Relaxed structures: amorphous In17Ge16Se67

A learned potential made each cell by melting and quenching, and DFT then relaxed it at 0 K.

A cell of the glass, with its volume free (Ge16In16Se65), relaxed in r2SCAN+rVV10:
97
Lattice="14.0224 0 0 0 14.0224 0 0 0 14.0224" pbc="T T T"
Se 5.469 7.794 0.332
Se 8.177 10.921 0.626
Ge 2.579 11.019 0.662
Ge 1.772 0.452 0.769
Se 12.24 9.849 0.806
Se 0.006 2.082 0.868
Se 0.674 12.398 0.984
Se 7.338 4.284 1.238
In 1.015 4.739 1.279
Se 12.037 5.319 1.264
Ge 6.907 6.516 1.784
Se 3.651 4.567 1.939
Se 0.782 7.371 1.91
In 6.044 9.944 1.85
Se 9.046 7.461 2.202
Se 3.517 0.666 2.304
In 9.71 4.792 2.345
In 3.507 7.355 2.344
Se 7.625 0.626 2.437
In 9.019 12.459 2.625
Se 3.473 10.157 2.713
Se 11.059 1.966 2.829
Se 11.576 12.771 2.755
Ge 13.405 2.1 3.18
Ge 12.096 10.587 3.335
In 2.844 2.79 3.693
Se 5.734 6.87 3.891
Se 0.453 4.061 3.97
Se 0.198 10.554 4.246
Se 6.764 9.14 4.255
Se 0.391 0.329 4.379
Se 10.37 9.543 4.579
Ge 7.046 0.65 4.726
Se 8.578 11.141 4.849
Se 9.036 4.313 4.874
Se 2.237 6.918 4.875
Ge 10.242 2.345 5.056
Se 12.046 6.893 5.099
Se 6.074 2.796 5.247
Se 5.674 12.828 5.237
In 0.084 8.36 5.615
Se 9.086 0.549 6.023
Se 3.884 2.316 6.126
Se 8.635 7.407 6.42
Se 3.702 8.087 6.368
Ge 13.277 0.734 6.456
Se 12.053 2.745 6.566
In 3.706 13.687 6.745
Se 2.166 11.596 6.871
Ge 10.869 7.491 7.076
Se 12.326 12.672 7.068
Se 1.639 4.999 7.321
Se 5.722 5.031 7.874
Ge 2.277 7.219 8.093
Se 0.923 0.895 8.169
Se 0.342 8.528 8.213
Se 5.828 9.488 8.158
Se 11.16 9.542 8.189
Ge 0.431 12.546 8.201
Se 8.01 12.526 8.211
In 7.834 6.37 8.624
Se 11.577 5.96 8.89
Se 9.674 4.602 9.226
Se 7.215 2.118 9.286
Ge 6.155 11.529 9.307
Se 1.226 4.137 9.434
Se 4.246 12.964 9.54
Se 10.691 0.513 9.831
Ge 8.285 0.112 9.887
Se 3.396 3.205 9.91
Ge 4.663 5.326 9.907
Se 6.595 8.254 10.036
Se 3.157 7.116 10.263
Se 0.288 11.696 10.372
In 11.316 8.345 10.533
In 11.992 12.486 11.266
Se 7.065 10.888 11.379
Se 12.682 3.382 11.472
In 7.208 3.158 11.654
Se 10.409 10.502 11.708
Se 6.024 5.451 11.818
Ge 11.086 1.729 11.943
Se 13.349 7.197 11.976
Se 7.474 13.195 11.988
Se 9.493 6.998 12.147
In 4.628 13.797 12.067
Se 2.06 0.745 12.432
In 3.296 3.182 12.668
Se 1.679 5.105 12.827
In 11.355 5.216 12.787
Se 1.876 9.486 13.01
Se 9.374 2.913 13.1
Se 5.506 1.94 13.299
Se 11.715 13.992 13.353
Ge 13.989 8.408 13.934
In 9.861 8.877 14.014
Se 4.61 11.941 13.954

A cell of the glass, with its volume free (Ge16In18Se69), relaxed in r2SCAN+rVV10:
103
Lattice="14.3018 0 0 0 14.3018 0 0 0 14.3018" pbc="T T T"
Se 8.644 4.139 0.39
Se 5.31 6.014 0.421
Ge 6.448 0.517 0.454
Se 3.558 9.038 0.48
Se 5.904 12.571 0.677
Se 13.777 9.737 0.778
Se 12.324 2.125 1.041
Se 12.021 6.338 1.018
Se 1.804 1.507 1.067
Se 10.143 11.301 1.411
Ge 2.794 3.559 1.587
In 10.874 4.133 1.791
In 1.71 9.885 2.023
Se 0.837 4.89 2.08
Ge 14.274 2.567 2.221
Se 7.037 8.746 2.237
In 7.68 11.327 2.155
Se 6.686 1.954 2.275
Se 13.493 13.393 2.387
Se 2.629 12.375 2.635
Se 9.695 0.231 2.732
In 5.327 5.691 2.975
Se 7.892 5.505 3.546
Se 10.876 10.986 3.646
Se 3.937 3.6 3.67
Ge 11.492 13.272 3.697
Se 10.797 7.634 3.937
Ge 8.447 7.824 3.893
Ge 0.563 12.326 3.988
Se 4.4 7.904 4.104
In 6.507 0.387 4.324
Se 0.281 9.956 4.322
Se 0.069 2.047 4.479
Se 10.748 3.731 4.594
Se 6.947 12.114 4.584
Ge 10.062 1.459 4.747
In 4.27 12.021 4.663
In 1.366 4.258 4.944
Se 2.281 7.007 4.987
Se 4.094 0.284 5.445
Se 13.706 5.972 5.711
Se 11.628 0.064 5.808
In 8.297 4.288 5.979
Se 7.938 8.634 6.048
Se 8.066 1.575 6.095
Se 0.636 13.149 6.166
Se 5.687 4.834 6.355
In 10.723 8.3 6.472
In 5.501 7.503 6.592
Se 3.853 10.536 6.699
In 1.236 10.668 6.789
Se 10.983 10.882 6.872
Se 2.387 3.331 7.177
Se 2.741 7.405 7.325
Ge 13.141 5.464 7.932
In 4.651 13.735 7.857
Se 14.179 9.156 8.393
Se 12.62 3.139 8.478
Ge 2.488 5.209 8.504
Se 11.266 6.803 8.502
Se 6.666 12.177 8.601
Se 8.641 4.423 8.678
In 5.995 4.078 8.835
Ge 12.354 10.605 8.763
Se 9.817 0.134 8.862
Se 5.97 8.08 9.103
Se 5.489 1.506 9.228
Se 2.749 12.563 9.305
Se 13.354 12.713 9.457
Se 8.894 9.247 9.595
Se 0.501 5.8 9.658
Se 3.821 8.616 9.907
In 10.293 2.57 9.968
In 7.492 0.007 10.088
Se 4.089 5.157 10.232
In 5.072 10.898 10.267
Se 2.253 2.12 10.425
Se 10.791 10.301 10.63
In 14.022 2.796 10.815
In 11.078 13.394 11.02
Ge 2.515 14.21 11.062
Se 10.876 5.106 11.631
Se 7.227 6.16 11.608
Se 7.968 2.305 11.674
Ge 7.968 8.465 11.709
Se 1.445 10.307 11.675
Ge 14.114 12.002 11.703
Se 11.878 1.522 11.823
Se 13.025 7.735 11.961
Se 4.602 13.57 12.02
Se 6.452 10.133 12.421
Se 8.574 13.097 12.366
Se 0.782 13.917 12.632
Se 0.215 4.256 12.957
Se 12.176 11.881 12.954
Ge 12.685 5.69 13.133
Ge 9.083 5.811 13.054
Ge 0.438 8.745 13.194
Se 4.82 1.378 13.264
Se 8.715 0.944 13.447
Se 9.497 8.115 13.531
Se 2.296 7.347 13.719
Se 4.16 4.096 14.016

A cell of the glass, with its volume free (Ge16In16Se65), relaxed in r2SCAN+rVV10:
97
Lattice="14.2339 0 0 0 14.2339 0 0 0 14.2339" pbc="T T T"
Se 2.218 8.105 0.252
Se 5.837 8.77 0.335
Se 5.746 2.107 0.352
Ge 10.176 12.482 0.495
Se 8.297 13.92 0.464
Ge 6.824 10.882 0.638
Se 12.806 3.602 0.807
Se 12.714 9.253 0.835
Se 9.195 10.254 1.042
Ge 3.597 2.083 1.243
Ge 13.238 14.197 1.161
Ge 0.741 2.811 1.399
In 3.325 11.914 1.431
Ge 0.603 9.032 1.79
Se 6.738 5.39 2.045
Se 10.941 6.315 2.11
Ge 6.907 3.073 2.215
Se 11.534 13.021 2.338
Se 9.174 2.573 2.366
Se 2.595 3.876 2.47
Se 5.699 11.452 2.617
Se 3.448 0.125 2.805
Se 0.209 1.011 2.901
Se 1.602 10.812 3.011
In 9.023 5.09 3.33
Se 0.271 7.248 3.321
Se 7.664 8.084 3.411
Se 5.758 14.186 3.419
Se 3.658 8.273 3.489
Ge 9.113 9.898 3.533
Ge 12.154 7.339 3.811
Se 5.771 2.317 4.181
Se 11.418 9.642 4.226
Se 4.278 6.089 4.282
Se 8.592 11.779 4.74
Se 9.519 1.134 5.707
Se 11.154 2.806 5.742
In 6.486 7.098 5.652
Se 2.521 5.857 5.811
Se 8.356 5.168 5.905
Se 12.001 6.217 5.861
Se 4.245 11.225 5.887
In 2.822 8.623 5.973
Se 0.388 9.678 5.987
Se 12.206 12.824 6.082
Se 1.982 14.128 6.118
In 7.388 2.82 6.694
In 10.25 10.78 6.675
Se 8.263 8.885 7.121
Se 4.844 2.28 7.243
In 13.141 7.98 7.377
Ge 10.503 13.848 7.41
Se 14.134 3.419 7.527
Ge 3.285 12.73 7.492
Se 4.819 7.934 7.642
In 6.014 10.281 7.637
In 13.872 11.537 7.826
In 0.908 1.1 8.101
Se 8.897 12.448 8.29
In 11.467 3.255 8.35
Se 5.191 13.665 8.617
Se 11.876 9.893 8.669
Se 8.797 2.398 8.975
Se 10.659 6.103 8.971
Se 3.314 5.043 9.125
Se 6.588 5.573 9.073
Se 0.515 6.968 9.142
Se 1.94 11.71 9.147
In 8.384 7.41 9.296
Se 11.457 0.636 9.384
Ge 4.237 2.864 9.431
Se 13.565 13.779 9.582
Se 5.706 11.655 9.782
In 0.77 4.273 9.889
Se 2.324 1.707 10.263
Ge 7.615 3.92 10.374
Se 12.385 3.597 10.89
Se 5.832 2.524 11.15
Se 3.89 8.637 11.065
Ge 10.902 5.419 11.223
Se 7.917 8.913 11.375
In 3.429 5.994 11.545
Se 0.433 9.93 11.527
In 13.912 7.359 11.584
Se 8.894 4.631 12.254
Se 1.099 5.28 12.438
Ge 5.994 8.021 12.359
Se 11.579 7.151 12.634
Se 11.05 12.27 12.576
Ge 2.508 9.69 12.77
Se 5.586 5.768 12.885
Se 3.629 11.722 13.081
Se 7.061 12.567 13.216
In 13.224 11.146 13.431
Se 12.476 1.625 13.813
Se 1.967 1.895 13.783
Se 0.604 12.998 14.139

A cell of the glass, with its volume free (Ge16In18Se69), relaxed in r2SCAN+rVV10:
103
Lattice="14.4285 0 0 0 14.4285 0 0 0 14.4285" pbc="T T T"
Se 8.604 0.469 0.132
Se 11.19 9.745 0.188
Se 4.29 8.501 0.251
In 9.838 12.371 0.286
Ge 10.874 1.364 0.439
Se 0.464 3.004 0.731
Se 12.601 6.044 0.67
Se 0.467 8.946 0.812
Se 12.071 13.8 0.909
Ge 2.396 1.709 1.029
In 6.242 6.558 1.078
Se 7.685 10.587 1.132
Se 1.855 13.815 1.106
Ge 12.641 8.33 1.427
Se 8.698 6.166 1.724
Se 4.159 5.087 1.844
Se 5.921 13.789 2.163
Se 10.505 2.674 2.34
Ge 8.62 1.157 2.493
Ge 3.917 8.755 2.626
Se 6.956 2.757 2.925
Se 1.427 5.539 2.992
Se 13.756 11.729 2.996
Se 3.578 10.991 3.111
Ge 0.587 13.704 3.114
Se 3.105 2.017 3.327
In 6.171 11.39 3.314
Se 6.055 8.108 3.412
Se 10.222 9.995 3.484
Ge 5.372 1.11 3.626
Se 13.724 1.31 3.592
Se 1.972 7.816 3.694
Se 9.259 13.658 3.704
Se 12.062 8.485 3.774
Se 13.621 5.366 4.002
In 11.406 0.346 4.652
Se 1.861 13.43 5.139
In 2.722 4.492 5.174
Se 5.267 4.68 5.362
Ge 9.05 9.733 5.527
Se 7.303 11.279 5.642
In 14.226 11.769 5.551
Se 10.528 2.612 5.659
Se 5.693 0.467 5.808
In 0.161 0.966 6.119
In 5.767 7.163 6.071
Se 8.469 7.418 6.142
Se 3.895 8.925 6.268
Ge 13.862 5.241 6.419
Se 0.36 9.507 6.595
Se 12.657 13.583 6.685
Se 2.389 2.336 6.752
Se 1.567 6.149 6.847
Se 12.015 6.445 7.234
Se 10.672 10.231 7.178
In 5.118 2.504 7.438
Ge 9.383 2.046 7.594
Se 13.545 3.143 7.606
Se 7.619 3.696 7.598
Se 8.729 14.282 7.966
Ge 4.375 9.163 8.519
Se 5.382 11.289 8.617
Ge 0.947 10.289 8.723
In 8.284 8.053 8.762
Se 1.643 12.59 8.842
In 1.56 3.798 8.908
Se 9.224 10.436 9.022
Se 5.784 7.298 9.055
Se 4.657 0.401 9.203
Se 4.232 4.267 9.321
In 11.608 4.928 9.287
Se 10.437 2.611 9.716
Se 12.695 0.118 9.824
Se 13.221 10.563 9.81
Se 0.537 6.032 9.892
Se 2.462 8.908 9.93
In 7.146 0.321 9.981
In 8.133 4.045 10.157
Ge 14.138 12.784 10.209
Se 9.416 6.299 10.418
Se 1.433 1.905 10.879
Ge 5.624 11.499 10.942
In 4.131 2.255 11.01
Se 13.277 5.306 11.361
Se 7.471 12.753 11.566
Se 6.962 2.351 11.678
Se 3.548 12.092 11.922
Se 6.22 9.417 11.999
Se 10.665 12.145 12.165
In 12.305 14.26 12.428
Se 2.457 5.575 12.54
In 0.676 3.69 12.64
Se 0.164 12.863 12.579
In 12.915 10.677 12.756
Se 0.125 8.679 12.941
Se 11.767 2.344 12.971
Se 6.105 5.418 13.111
Se 10.995 6.191 13.39
Se 4.235 2.15 13.905
Ge 4.068 4.661 13.948
Se 4.587 12.457 13.996
Ge 5.747 10.385 14.116
Se 9.256 4.927 14.26

A cell of the glass, with its volume free (Ge16In16Se65), relaxed in r2SCAN+rVV10:
97
Lattice="14.0344 0 0 0 14.0344 0 0 0 14.0344" pbc="T T T"
In 5.741 7.002 0.084
Ge 10.395 12.951 0.366
Se 12.567 12.016 0.529
In 9.013 5.58 0.864
Se 7.579 1.287 0.994
Ge 13.147 0.243 1.095
In 2.025 2.178 1.067
Se 4.717 9.432 1.192
Se 10.881 1.035 1.305
Se 1.413 11.418 1.386
In 6.085 3.394 1.454
Se 0.97 4.637 1.509
In 5.479 0.037 1.679
Se 7.844 7.889 1.717
Se 8.824 11.702 1.689
Se 11.176 4.148 1.869
Se 4.593 5.654 2.123
Se 11.764 6.343 2.718
Se 0.626 0.751 2.8
Se 4.252 1.997 2.974
Ge 0.626 9.907 3.016
Se 12.329 9.334 3.091
Ge 6.556 6.506 3.18
Se 1.877 7.863 3.198
Se 7.953 4.586 3.254
Ge 3.934 8.98 3.445
Ge 8.441 12.855 3.723
Se 6.061 12.687 3.905
Se 3.486 11.084 4.578
Se 9.168 0.88 4.696
Se 5.646 7.989 4.823
Se 2.57 4.88 4.968
Se 1.165 11.073 5.015
Ge 11.889 5.935 5.097
Se 12.451 13.157 5.109
In 11.745 10.657 5.215
In 5.499 0.973 5.325
Se 12.753 3.802 5.61
Se 9.117 11.357 5.57
Se 6.187 3.512 5.824
Se 13.622 7.245 6.025
Se 9.73 6.532 6.147
Ge 0.648 5.14 6.233
Ge 10.381 13.418 6.157
Se 3.092 0.837 6.418
In 3.661 3.426 6.812
Se 6.732 0.061 7.531
Se 9.694 2.961 7.619
Se 12.548 9.87 7.625
Se 13.371 1.452 7.751
Se 2.244 10.752 8.046
Se 0.611 13.522 8.041
Se 4.381 7.605 8.114
Se 8.373 9.05 8.149
In 7.008 2.61 8.221
Ge 9.796 5.26 8.173
Se 4.443 11.483 8.31
Se 1.333 4.651 8.468
Se 10.328 13.277 8.576
In 4.295 0.288 8.801
In 10.748 8.665 9.127
In 12.749 12.118 9.058
Se 4.601 3.182 9.234
Ge 2.68 6.521 9.313
Se 7.579 10.926 9.39
Se 11.686 6.062 9.489
Se 12.874 2.119 9.92
Se 8.193 5.551 9.92
In 10.309 1.658 9.987
In 5.182 9.361 9.955
Se 0.894 7.859 10.148
Ge 1.619 10.133 10.262
Se 2.477 0.199 10.71
Se 7.636 1.969 10.856
Se 3.824 5.237 11.03
Se 6.169 0.112 11.062
Se 10.939 10.028 11.322
Se 13.878 11.248 11.282
Ge 10.156 5.469 11.389
Ge 8.844 11.008 11.513
Se 3.469 10.571 11.686
Se 0.025 4.927 11.887
Se 6.796 8.286 11.887
Se 9.348 13.251 12.241
Ge 4.104 0.627 12.348
Se 10.455 3.311 12.283
Se 3.277 6.807 12.779
Se 10.4 6.998 13.09
Se 7.204 10.286 13.076
Se 0.032 1.374 13.25
Se 7.03 4.796 13.317
Se 3.979 2.766 13.386
Ge 1.111 6.043 13.613
In 12.848 3.682 13.819
In 2.363 9.504 13.923
Se 0.135 8.148 13.953
Se 3.913 12.987 14.004

A cell of the glass, with its volume free (Ge16In18Se69), relaxed in r2SCAN+rVV10:
103
Lattice="14.4387 0 0 0 14.4387 0 0 0 14.4387" pbc="T T T"
In 1.139 4.835 0.493
Ge 8.131 0.588 0.721
In 1.111 13.95 0.691
In 5.155 13.109 0.899
Se 10.432 3.286 1.14
Se 13.25 5.713 1.164
Se 10.64 12.113 1.181
Se 1.918 7.69 1.441
Se 0.321 11.507 1.444
Se 6.418 1.955 1.458
Se 13.36 0.717 1.553
Se 3.251 0.26 1.846
Se 5.224 5.282 1.773
Se 5.42 9.125 2.189
Se 10.005 6.191 2.275
Ge 4 7.262 2.642
Ge 14.173 7.289 2.591
Se 12.611 9.128 2.711
In 12.799 12.734 2.676
Se 2.134 3.694 2.767
Se 9.242 14.389 2.82
Se 9.018 9.925 2.947
In 7.62 5.505 3.11
Ge 9.985 2.198 3.26
Ge 10.52 8.167 3.427
Se 5.891 12.733 3.381
In 0.121 2.016 3.51
In 6.643 0.844 3.923
Ge 6.972 9.098 3.997
Se 2.395 10.602 4.018
In 3.371 13.119 4.225
Se 8.284 3.338 4.45
Ge 1.871 5.22 4.595
Se 12.915 3.641 4.68
Se 14.4 6.608 4.825
Se 11.604 1.675 4.926
Se 3.82 6.537 4.873
Se 1.317 0.296 5.124
Se 4.541 1.936 5.094
Se 7.12 7.072 5.127
Se 12.036 12.415 5.093
Se 6.637 10.615 5.744
Se 10.751 8.182 5.944
In 14.286 12.876 6.249
Se 7.627 0.167 6.347
Ge 2.753 10.528 6.326
Se 1.708 3.995 6.618
Se 10.042 5.997 6.662
Se 3.536 12.628 6.942
Ge 5.936 1.625 6.963
In 8.597 9.504 7.025
Se 0.444 10.292 7.067
Se 3.698 4.82 7.506
Se 4.166 8.848 7.49
Se 6.768 3.867 7.575
Se 9 3.283 7.755
Se 9.977 11.526 7.929
Se 11.336 0.081 8.344
Se 12.896 4.025 8.392
Ge 3.154 6.922 8.552
Se 0.629 13.866 8.703
Se 4.563 0.982 8.814
Se 0.898 7.256 8.933
In 11.143 5.886 9.023
Se 6.171 11.605 9.033
Se 7.925 7.992 9.081
In 0.833 11.321 9.446
Ge 8.495 12.068 9.641
Se 12.157 8.234 9.7
In 11.714 2.211 9.815
Ge 12.954 13.79 9.878
In 0.36 4.954 10.034
Ge 5.799 13.825 9.988
Se 2.058 3.034 10.133
Se 8.103 14.378 10.117
Se 9.196 3.077 10.168
Se 4.743 6.564 10.213
In 5.621 9.061 10.217
Se 12.863 11.486 10.543
In 9.738 8.825 10.784
Se 2.839 10.388 10.798
Se 9.707 5.205 11.129
Se 12.883 0.872 11.696
Se 9.043 11.12 11.716
Se 4.432 14.043 11.943
Ge 12.679 7.529 12.03
Se 13.411 5.291 12.188
Ge 2.829 3.482 12.29
Ge 3.129 12.102 12.391
Se 5.141 3.059 12.537
Se 1.035 13.3 12.549
Se 7.137 7.128 12.83
Se 6.033 9.191 12.838
Se 2.652 5.835 12.966
Se 10.525 7.633 12.986
Se 14.396 8.835 12.96
In 13.736 11.328 13.356
In 5.259 5.468 13.505
Se 11.418 12.647 13.547
Se 1.233 2.489 13.745
Se 9.995 1.563 14.031
Se 7.41 13.147 14.024
Se 3.755 11.084 14.379
